Relaxed surfaces of Ca2AuCu9 (P-6m2)

Miller indices refer to the conventional cell with roughly a = 5.1 Å, c = 8.2 Å. A slab's termination, or an adsorbate's site, needn't be the most stable one. Unless it was free, the lattice is the bulk crystal's, which may come from another functional.

A (10-10) slab (3 Au, 6 Ca and 27 Cu atoms), relaxed in r2SCAN with the first 12 atoms held:
36
Lattice="5.097 0 0 0 8.1798 0 0 0 26.7911" pbc="T T F"
Au 0 0 11.924
Cu 0 4.09 11.924
Cu 1.294 2.11 12.672
Cu 3.803 2.11 12.672
Cu 1.294 6.07 12.672
Cu 3.803 6.07 12.672
Cu 2.549 0 13.396
Cu 2.549 4.09 13.396
Cu 2.549 2.11 14.844
Cu 2.549 6.07 14.844
Ca 0 0 14.867
Ca 0 4.09 14.867
Au 2.549 0 7.613
Cu 2.549 4.09 7.758
Cu 1.28 2.097 8.335
Cu 3.817 2.097 8.335
Cu 1.28 6.083 8.335
Cu 3.817 6.083 8.335
Cu 0 0 8.779
Cu 0 4.09 8.858
Ca 2.549 0 10.421
Cu 0 2.115 10.431
Cu 0 6.065 10.431
Ca 2.549 4.09 10.472
Cu 2.549 4.09 16.346
Au 2.549 0 16.356
Cu 1.278 2.116 17.099
Cu 3.819 2.116 17.099
Cu 1.278 6.064 17.099
Cu 3.819 6.064 17.099
Cu 0 0 17.814
Cu 0 4.09 17.821
Cu 0 2.035 19.146
Cu 0 6.145 19.146
Ca 2.549 0 19.335
Ca 2.549 4.09 19.3

A (10-10) slab (3 Au, 6 Ca and 27 Cu atoms), relaxed in r2SCAN with the first 12 atoms held:
36
Lattice="5.097 0 0 0 8.1798 0 0 0 26.8144" pbc="T T F"
Ca 0 0 11.948
Cu 2.549 2.11 11.924
Ca 0 4.09 11.948
Cu 2.549 6.07 11.924
Au 2.549 0 13.419
Cu 2.549 4.09 13.419
Cu 1.254 2.11 14.166
Cu 3.843 2.11 14.166
Cu 1.254 6.07 14.166
Cu 3.843 6.07 14.166
Cu 0 0 14.89
Cu 0 4.09 14.89
Ca 2.549 0 7.457
Ca 2.549 4.09 7.524
Cu 0 2.201 7.643
Cu 0 5.979 7.643
Au 0 0 8.922
Cu 0 4.09 9.087
Cu 1.316 2.092 9.74
Cu 3.781 2.092 9.74
Cu 1.316 6.088 9.74
Cu 3.781 6.088 9.74
Cu 2.549 0 10.45
Cu 2.549 4.09 10.463
Cu 0 2.095 16.346
Cu 0 6.084 16.346
Ca 2.549 0 16.369
Ca 2.549 4.09 16.351
Au 0 0 18.016
Cu 0 4.09 17.974
Cu 1.33 2.107 18.477
Cu 3.767 2.107 18.477
Cu 1.33 6.073 18.477
Cu 3.767 6.073 18.477
Cu 2.549 0 19.08
Cu 2.549 4.09 19.074

A (0001) slab (2 Au, 4 Ca and 18 Cu atoms), relaxed in r2SCAN with the first 12 atoms held:
24
Lattice="5.097 0 0 -2.5485 4.4142 0 0 0 29.27" pbc="T T F"
Cu 2.549 0.023 11.47
Cu 1.294 2.195 11.47
Cu 3.803 2.195 11.47
Ca 0 0 13.58
Cu 2.549 1.471 13.58
Au 0 2.943 13.58
Cu 2.549 0.023 15.69
Cu 1.294 2.195 15.69
Cu 3.803 2.195 15.69
Ca 0 0 17.67
Cu 2.549 1.471 17.67
Cu 0 2.943 17.67
Cu -1.273 2.208 7.581
Cu 1.273 2.208 7.581
Cu 0 4.413 7.581
Ca 0 0 9.417
Cu 2.549 1.471 9.5
Cu 0 2.943 9.512
Cu 2.549 0.012 19.642
Cu 1.284 2.201 19.642
Cu 3.813 2.201 19.642
Cu 2.549 1.471 21.624
Ca 0 0 21.81
Au 0 2.943 21.81

A (10-11) slab (6 Au, 12 Ca and 54 Cu atoms), relaxed in r2SCAN with the first 26 atoms held:
72
Lattice="9.6379 0 0 -2.6956 9.8312 0 0 0 26.6739" pbc="T T F"
Ca 0.776 2.855 11.395
Ca -0.572 7.771 11.395
Cu 5.595 1.534 12.042
Cu 4.247 6.45 12.042
Cu 3.141 0.861 12.314
Cu 1.793 5.777 12.314
Cu 8.048 0.906 12.407
Cu 7.385 3.325 12.407
Cu 6.7 5.822 12.407
Cu 6.037 8.241 12.407
Cu 0.776 0.213 12.689
Cu -0.572 5.128 12.689
Ca 4.247 3.807 13.337
Ca 2.899 8.723 13.337
Cu -0.572 2.486 13.984
Cu -1.92 7.401 13.984
Cu 1.772 1.828 14.288
Cu 6.722 1.843 14.318
Cu 1.108 4.247 14.288
Cu 0.424 6.744 14.288
Cu 5.374 6.759 14.318
Cu -0.239 9.162 14.288
Au 4.247 1.164 14.632
Au 2.899 6.08 14.632
Ca 7.718 4.759 15.279
Ca 6.37 9.674 15.279
Ca 3.456 0.953 7.637
Cu 6.914 4.519 8.328
Cu 5.593 9.484 8.31
Cu 4.494 3.754 8.528
Cu 3.093 8.903 8.522
Cu 0.384 1.456 8.631
Cu -0.339 3.828 8.624
Cu -1.053 6.364 8.633
Cu -1.643 8.773 8.629
Cu 2.042 3.288 8.858
Cu 0.722 8.059 8.862
Ca 5.549 6.815 9.296
Ca 6.975 1.908 9.389
Cu 0.838 5.515 9.947
Cu 2.106 0.569 10.122
Cu 3.789 2.335 10.397
Cu 3.127 4.852 10.415
Cu 2.462 7.254 10.41
Cu 1.755 9.761 10.393
Cu 8.101 4.859 10.478
Cu 6.715 9.766 10.479
Au 5.596 4.194 10.775
Au 4.245 9.076 10.776
Cu 2.907 3.443 15.874
Cu 1.55 8.35 15.88
Cu 0.474 2.778 16.193
Cu -0.915 7.677 16.191
Cu 6.069 0.331 16.268
Cu 5.384 2.806 16.273
Cu 4.68 5.229 16.266
Cu 3.997 7.72 16.261
Cu 7.742 2.129 16.523
Cu 6.294 7.007 16.704
Ca 2.84 0.786 17.26
Ca 1.582 5.711 17.338
Cu 6.41 4.471 17.795
Cu 5.096 9.243 17.799
Cu -1.492 6.151 18.04
Cu -2.205 8.685 18.046
Cu -0.233 1.231 18.05
Cu -0.904 3.74 18.052
Cu 4.044 3.651 18.064
Cu 2.668 8.755 18.061
Au 1.611 3.071 18.525
Au 0.29 8.021 18.504
Ca 6.364 1.743 18.999

A (11-22) slab (5 Au, 10 Ca and 45 Cu atoms), relaxed in r2SCAN:
60
Lattice="8.8283 0 0 0 9.6379 0 0 0 25.7663" pbc="T T F"
Cu 8.823 0.337 7.87
Ca 0.042 7.029 8.426
Ca 4.393 2.179 8.483
Au 3.073 6.848 8.51
Cu 1.425 2.087 8.633
Cu 7.367 2.086 8.646
Cu 6.564 4.464 8.631
Cu 2.173 4.479 8.699
Cu 5.831 6.923 8.652
Cu 6.664 9.33 8.674
Cu 2.185 9.369 8.676
Cu 0.005 3.797 9.627
Cu 4.438 8.755 9.615
Ca 0.006 0.738 10.747
Cu 3.002 0.785 10.719
Cu 5.839 0.816 10.692
Cu 2.193 3.122 10.688
Cu 6.593 3.152 10.72
Cu 1.41 5.626 10.732
Ca 4.405 5.578 10.729
Au 7.413 5.669 10.681
Cu 2.241 8.027 10.761
Cu 6.574 8.092 10.775
Cu 4.435 2.493 11.766
Cu 0.042 7.426 11.838
Cu 6.609 1.797 12.83
Cu 2.206 1.767 12.868
Au 2.913 4.247 12.883
Cu 5.873 4.247 12.883
Ca 8.792 4.247 12.883
Cu 2.206 6.726 12.899
Cu 6.609 6.697 12.937
Cu 1.517 9.066 12.883
Ca 4.434 9.066 12.883
Cu 7.352 9.066 12.883
Cu 0.042 1.067 13.928
Cu 4.435 6.001 14.001
Cu 6.574 0.402 14.992
Cu 2.241 0.467 15.006
Cu 1.41 2.867 15.034
Ca 4.405 2.916 15.037
Cu 6.593 5.342 15.046
Cu 3.002 7.709 15.047
Ca 0.006 7.755 15.019
Au 7.413 2.825 15.086
Cu 2.193 5.371 15.078
Cu 5.839 7.678 15.075
Cu 0.005 4.697 16.139
Cu 4.438 9.377 16.151
Cu 5.831 1.57 17.114
Cu 2.173 4.014 17.068
Cu 6.564 4.03 17.135
Cu 1.425 6.407 17.133
Cu 7.367 6.408 17.12
Cu 2.185 8.762 17.09
Cu 6.664 8.801 17.092
Ca 0.042 1.464 17.34
Au 3.073 1.646 17.256
Ca 4.393 6.315 17.284
Cu 8.823 8.157 17.896

A (11-20) slab (5 Au, 10 Ca and 45 Cu atoms), relaxed in r2SCAN:
60
Lattice="8.1798 0 0 0 8.8283 0 0 0 27.7221" pbc="T T F"
Cu 2.051 6.64 7.695
Cu 6.128 6.64 7.695
Ca 0 4.459 8.626
Ca 4.09 4.442 8.703
Cu 0 7.445 8.73
Au 0 1.427 8.814
Cu 4.09 7.455 8.77
Cu 2.086 8.81 8.882
Cu 6.094 8.81 8.882
Cu 4.09 1.334 8.976
Cu 2.095 2.244 10.028
Cu 6.085 2.244 10.028
Cu 2.126 6.61 10.045
Cu 6.054 6.61 10.045
Cu 4.09 2.942 11.249
Cu 0 2.986 11.245
Ca 0 0.008 11.325
Cu 2.115 4.388 11.281
Cu 6.065 4.388 11.281
Au 0 5.859 11.292
Cu 4.09 5.86 11.328
Ca 4.09 8.807 11.378
Cu 2.108 2.225 12.555
Cu 6.072 2.225 12.555
Cu 2.098 6.617 12.608
Cu 6.082 6.617 12.608
Au 0 1.473 13.861
Cu 4.09 1.482 13.861
Ca 0 4.402 13.861
Ca 4.09 4.381 13.861
Cu 0 7.338 13.861
Cu 4.09 7.3 13.861
Cu 2.114 8.801 13.861
Cu 6.066 8.801 13.861
Cu 2.098 6.617 15.114
Cu 6.082 6.617 15.114
Cu 2.108 2.225 15.167
Cu 6.072 2.225 15.167
Ca 4.09 8.807 16.344
Ca 0 0.008 16.397
Cu 2.115 4.388 16.441
Cu 6.065 4.388 16.441
Au 0 5.859 16.43
Cu 4.09 5.86 16.394
Cu 4.09 2.942 16.473
Cu 0 2.986 16.477
Cu 2.095 2.244 17.694
Cu 6.085 2.244 17.694
Cu 2.126 6.61 17.677
Cu 6.054 6.61 17.677
Cu 4.09 1.334 18.746
Cu 2.086 8.81 18.84
Cu 6.094 8.81 18.84
Au 0 1.427 18.908
Ca 4.09 4.442 19.019
Cu 0 7.445 18.992
Cu 4.09 7.455 18.952
Ca 0 4.459 19.096
Cu 2.051 6.64 20.027
Cu 6.128 6.64 20.027

A (20-21) slab (5 Au, 10 Ca and 45 Cu atoms), relaxed in r2SCAN with the first 24 atoms held:
60
Lattice="5.097 0 0 2.5485 16.9447 0 0 0 25.3192" pbc="T T F"
Ca 5.097 11.846 10.706
Au 2.549 7.514 11.061
Cu 1.254 5.283 11.233
Cu 3.843 5.283 11.233
Cu 2.549 13.764 11.2
Cu 5.097 3.182 11.417
Ca 5.097 15.795 11.772
Cu 2.549 11.463 12.127
Cu 5.097 0.893 12.299
Cu 3.843 9.356 12.333
Cu 6.351 9.356 12.333
Cu 5.097 7.131 12.482
Ca 2.549 2.799 12.837
Au 2.549 15.412 13.192
Cu 5.097 4.717 13.33
Cu 3.843 13.18 13.364
Cu 6.351 13.18 13.364
Cu 5.097 11.08 13.547
Ca 2.549 6.748 13.903
Cu 5.097 2.416 14.258
Cu 5.097 8.79 14.43
Cu 1.294 0.309 14.463
Cu 3.803 0.309 14.463
Cu 5.097 15.028 14.613
Ca 5.097 0.064 7.553
Cu 5.098 12.521 8.089
Cu 2.548 2.041 8.188
Cu 3.858 10.411 8.208
Cu 6.336 10.41 8.209
Cu 2.55 8.29 8.373
Ca 5.096 3.995 8.539
Au 5.097 16.522 8.879
Cu 2.553 5.875 9.122
Cu 2.548 12.27 9.119
Cu 3.817 14.34 9.144
Cu 6.377 14.342 9.145
Ca 5.098 7.952 9.577
Cu 2.547 3.589 10.007
Cu 1.234 1.459 10.181
Cu 3.862 1.46 10.181
Cu 2.548 9.978 10.206
Cu 2.549 16.183 10.335
Ca 2.548 10.713 14.952
Cu 1.291 4.126 15.437
Cu 3.806 4.127 15.437
Au 5.097 6.325 15.472
Cu 5.098 12.611 15.451
Cu 2.55 2.024 15.665
Ca 2.548 14.617 16.099
Cu 1.34 8.223 16.491
Cu 3.757 8.222 16.491
Cu 5.097 10.261 16.539
Cu 5.095 16.683 16.487
Cu 2.548 6.001 16.608
Ca 5.098 1.702 17.11
Cu 2.55 3.639 17.42
Au 5.096 14.351 17.438
Cu 3.783 12.095 17.462
Cu 6.411 12.095 17.462
Cu 2.549 10.021 17.572

A (21-30) slab (7 Au, 14 Ca and 63 Cu atoms), relaxed in r2SCAN with the first 36 atoms held:
84
Lattice="8.1798 0 0 0 13.4855 0 0 0 27.4932" pbc="T T F"
Au 0 11.559 11.385
Cu 4.09 11.559 11.385
Cu 2.11 3.379 11.641
Cu 6.07 3.379 11.641
Cu 2.11 10.091 11.668
Cu 6.07 10.091 11.668
Cu 0 8.669 11.941
Cu 4.09 8.669 11.941
Ca 0 5.779 12.498
Ca 4.09 5.779 12.498
Cu 2.11 12.538 12.515
Cu 6.07 12.538 12.515
Au 0 2.89 13.054
Cu 4.09 2.89 13.054
Cu 2.11 1.422 13.336
Cu 6.07 1.422 13.336
Cu 2.11 8.195 13.31
Cu 6.07 8.195 13.31
Cu 0 0 13.61
Cu 4.09 0 13.61
Cu 2.11 3.868 14.184
Cu 6.07 3.868 14.184
Ca 0 10.596 14.166
Ca 4.09 10.596 14.166
Au 0 7.706 14.722
Cu 4.09 7.706 14.722
Cu 2.11 6.238 15.005
Cu 6.07 6.238 15.005
Cu 2.11 13.011 14.978
Cu 6.07 13.011 14.978
Cu 0 4.816 15.278
Cu 4.09 4.816 15.278
Ca 0 1.926 15.834
Ca 4.09 1.926 15.834
Cu 2.11 8.685 15.852
Cu 6.07 8.685 15.852
Cu 2.052 11.636 7.695
Cu 6.128 11.636 7.695
Au 0 1.915 8.17
Cu 4.09 1.857 8.314
Cu 2.09 0.503 8.474
Cu 6.09 0.503 8.474
Cu 0 12.61 8.569
Cu 4.09 12.622 8.613
Ca 0 9.673 9.051
Ca 4.09 9.666 9.112
Cu 2.097 2.893 9.241
Cu 6.083 2.893 9.241
Au 0 6.723 9.783
Cu 4.09 6.664 9.908
Cu 2.119 12.03 10.009
Cu 6.061 12.03 10.009
Cu 0 3.941 10.08
Cu 2.093 5.292 10.081
Cu 6.086 5.292 10.081
Cu 4.09 3.912 10.153
Ca 0 0.998 10.839
Cu 2.105 7.74 10.82
Cu 6.075 7.74 10.82
Ca 4.09 0.984 10.886
Au 0 12.521 16.387
Cu 4.09 12.519 16.368
Cu 2.105 4.382 16.665
Cu 6.075 4.382 16.665
Cu 2.117 11.09 16.671
Cu 6.063 11.09 16.671
Cu 4.09 9.651 16.948
Cu 0 9.674 16.95
Cu 2.126 0.009 17.489
Cu 6.054 0.009 17.489
Ca 0 6.8 17.602
Ca 4.09 6.764 17.55
Cu 4.09 3.696 17.921
Au 0 3.806 18.013
Cu 2.037 9.229 18.199
Cu 6.143 9.229 18.199
Cu 2.084 2.373 18.252
Cu 6.096 2.373 18.252
Cu 0 1.043 18.638
Cu 4.09 1.06 18.626
Ca 0 11.575 19.212
Ca 4.09 11.592 19.166
Cu 2.041 0.422 19.801
Cu 6.139 0.422 19.801
